Relaxed structures from a DFT study of these cases:
- Cl in place of one Al atom in the top plane of the Al-terminated γ-TiAl(110) surface; indices of the four-atom cell
- Cl in place of one Al atom 2.7 Å below the Al-terminated γ-TiAl(110) surface; indices of the four-atom cell
- Cl in place of one Al atom 5.5 Å below the Al-terminated γ-TiAl(110) surface; indices of the four-atom cell

They can include metastable forms, forms that only their symmetry keeps from distorting, and reference structures, such as a clean host or a free molecule. Many lattices were held, and may come from another functional. Learned potentials proposed many of the starting structures, and made any amorphous part.

A slab (29 Al, 1 Cl and 24 Ti atoms), relaxed in rev-vdW-DF2 with the first 18 atoms held:
54
Lattice="8.5959 0 0 -2.7507 7.9604 0 0 0 24.7" pbc="T T F"
Al 4.298 0 5.5
Al -0.459 1.327 5.5
Al 3.381 2.654 5.5
Al -1.375 3.98 5.5
Al 2.464 5.307 5.5
Al -2.292 6.634 5.5
Ti 1.92 0.663 6.904
Ti 5.759 1.99 6.904
Ti 1.003 3.317 6.904
Ti 4.842 4.644 6.904
Ti 0.086 5.97 6.904
Ti 3.925 7.297 6.904
Al 4.298 0 8.307
Al -0.459 1.327 8.307
Al 3.381 2.654 8.307
Al -1.375 3.98 8.307
Al 2.464 5.307 8.307
Al -2.292 6.634 8.307
Ti 1.923 0.664 9.727
Ti 5.754 1.988 9.724
Ti 1.009 3.318 9.728
Ti 4.84 4.643 9.73
Ti 0.09 5.972 9.736
Ti 3.921 7.294 9.737
Al 8.131 1.327 11.11
Al 3.38 2.656 11.116
Al -1.374 3.992 11.11
Al 2.462 5.312 11.135
Al -2.293 6.639 11.12
Al 1.548 7.959 11.124
Ti 1.905 0.668 12.492
Ti 5.763 2.004 12.478
Ti 0.987 3.319 12.495
Ti 4.852 4.656 12.503
Ti 0.087 5.982 12.526
Ti 3.925 7.303 12.529
Al 4.294 0.023 13.92
Al 8.112 1.337 13.92
Al 3.377 2.662 13.898
Al -1.377 4.036 13.92
Al 2.46 5.303 13.92
Al -2.296 6.656 13.947
Ti 1.868 0.708 15.304
Ti 5.789 2.071 15.291
Ti 0.933 3.326 15.301
Ti 4.847 4.696 15.307
Ti 0.124 6.036 15.424
Ti 3.875 7.319 15.418
Al 4.207 0.319 16.622
Al 3.325 2.783 16.591
Al 8.114 1.367 16.66
Al -1.396 4.042 16.653
Al -2.295 6.673 16.667
Cl 2.144 6.27 17.369

A slab (29 Al, 1 Cl and 24 Ti atoms), relaxed in rev-vdW-DF2 with the first 18 atoms held:
54
Lattice="8.5959 0 0 -2.7507 7.9604 0 0 0 24.7" pbc="T T F"
Al 4.298 0 5.5
Al -0.459 1.327 5.5
Al 3.381 2.654 5.5
Al -1.375 3.98 5.5
Al 2.464 5.307 5.5
Al -2.292 6.634 5.5
Ti 1.92 0.663 6.904
Ti 5.759 1.99 6.904
Ti 1.003 3.317 6.904
Ti 4.842 4.644 6.904
Ti 0.086 5.97 6.904
Ti 3.925 7.297 6.904
Al 4.298 0 8.307
Al -0.459 1.327 8.307
Al 3.381 2.654 8.307
Al -1.375 3.98 8.307
Al 2.464 5.307 8.307
Al -2.292 6.634 8.307
Ti 1.922 0.665 9.724
Ti 5.756 1.99 9.731
Ti 1.008 3.319 9.733
Ti 4.838 4.643 9.736
Ti 0.089 5.971 9.731
Ti 3.922 7.295 9.73
Al 4.294 0 11.113
Al -0.457 1.331 11.111
Al 3.378 2.655 11.12
Al -1.373 3.983 11.122
Al 2.46 5.303 11.136
Al -2.29 6.632 11.113
Ti 1.915 0.663 12.489
Ti 5.766 1.998 12.497
Ti 0.995 3.318 12.527
Ti 4.846 4.644 12.518
Ti 0.086 5.972 12.516
Ti 3.924 7.298 12.49
Al 4.282 0.006 13.891
Al -0.45 1.331 13.911
Al 3.373 2.652 13.905
Al -2.291 6.634 13.913
Al -1.357 3.995 13.953
Al 2.452 5.302 13.974
Ti 1.888 0.657 15.348
Ti 5.8 2 15.332
Ti 4.877 4.656 15.323
Ti 3.92 7.317 15.264
Ti 1.013 3.315 15.384
Ti 0.086 5.989 15.371
Al 4.31 0.063 16.582
Al 8.103 1.277 16.639
Al 3.418 2.612 16.595
Al 6.207 6.642 16.635
Al 6.978 3.917 16.791
Cl 0.533 4.657 17.466

A slab (29 Al, 1 Cl and 24 Ti atoms), relaxed in rev-vdW-DF2 with the first 18 atoms held:
54
Lattice="8.5959 0 0 -2.7507 7.9604 0 0 0 24.7" pbc="T T F"
Al 4.298 0 5.5
Al -0.459 1.327 5.5
Al 3.381 2.654 5.5
Al -1.375 3.98 5.5
Al 2.464 5.307 5.5
Al -2.292 6.634 5.5
Ti 1.92 0.663 6.904
Ti 5.759 1.99 6.904
Ti 1.003 3.317 6.904
Ti 4.842 4.644 6.904
Ti 0.086 5.97 6.904
Ti 3.925 7.297 6.904
Al 4.298 0 8.307
Al -0.459 1.327 8.307
Al 3.381 2.654 8.307
Al -1.375 3.98 8.307
Al 2.464 5.307 8.307
Al -2.292 6.634 8.307
Ti 1.908 0.652 9.728
Ti 5.767 1.991 9.723
Ti 0.989 3.319 9.72
Ti 4.846 4.647 9.722
Ti 0.102 5.974 9.732
Ti 3.917 7.294 9.746
Al -0.44 1.326 11.104
Al 3.364 2.647 11.053
Al 7.217 3.983 11.112
Al -2.284 6.638 11.104
Al 4.293 0.017 11.155
Al 2.47 5.294 11.154
Ti 1.877 0.634 12.507
Ti 5.858 1.978 12.482
Ti 0.95 3.312 12.498
Ti 4.898 4.704 12.481
Ti 0.04 5.959 12.509
Ti 3.966 7.313 12.519
Al -0.442 1.335 13.949
Cl 4.144 2.909 13.949
Al -1.353 3.998 13.949
Al 2.416 5.352 13.93
Al 1.545 7.897 13.93
Al 6.3 6.625 13.953
Ti 1.862 0.629 15.403
Ti 5.869 1.984 15.423
Ti 0.934 3.307 15.405
Ti 4.889 4.709 15.436
Ti 0.065 5.976 15.38
Ti 3.945 7.309 15.375
Al 4.284 0.042 16.645
Al -0.435 1.32 16.726
Al 3.332 2.636 16.694
Al -1.378 3.996 16.71
Al 2.465 5.278 16.651
Al -2.279 6.645 16.711

A slab (29 Al, 1 Cl and 24 Ti atoms), relaxed in rev-vdW-DF2 with the first 18 atoms held:
54
Lattice="8.5959 0 0 -2.7507 7.9604 0 0 0 24.7" pbc="T T F"
Al 4.298 0 5.5
Al -0.459 1.327 5.5
Al 3.381 2.654 5.5
Al -1.375 3.98 5.5
Al 2.464 5.307 5.5
Al -2.292 6.634 5.5
Ti 1.92 0.663 6.904
Ti 5.759 1.99 6.904
Ti 1.003 3.317 6.904
Ti 4.842 4.644 6.904
Ti 0.086 5.97 6.904
Ti 3.925 7.297 6.904
Al 4.298 0 8.307
Al -0.459 1.327 8.307
Al 3.381 2.654 8.307
Al -1.375 3.98 8.307
Al 2.464 5.307 8.307
Al -2.292 6.634 8.307
Ti 1.878 0.63 9.726
Ti 5.851 1.985 9.725
Ti 0.947 3.316 9.726
Ti 4.899 4.699 9.723
Ti 0.046 5.959 9.733
Ti 3.958 7.312 9.738
Al -0.434 1.337 11.136
Al -1.351 3.993 11.138
Al 2.422 5.362 11.131
Al -2.288 6.637 11.136
Al 1.554 7.891 11.129
Cl 4.078 2.889 11.175
Ti 1.884 0.637 12.539
Ti 0.949 3.316 12.548
Ti 0.048 5.963 12.536
Ti 3.968 7.316 12.522
Ti 5.87 1.99 12.57
Ti 4.917 4.709 12.573
Al 4.301 0.022 13.925
Al 2.476 5.295 13.925
Al -0.432 1.328 13.978
Al 3.37 2.651 14.05
Al -1.365 3.99 13.976
Al -2.271 6.642 13.978
Ti 1.908 0.653 15.392
Ti 5.778 2 15.39
Ti 0.998 3.32 15.4
Ti 4.858 4.647 15.391
Ti 0.121 5.981 15.391
Ti 3.924 7.294 15.357
Al 4.315 0.013 16.678
Al 8.137 1.319 16.71
Al 3.389 2.653 16.721
Al -1.362 3.993 16.711
Al 2.484 5.305 16.683
Al -2.288 6.635 16.706
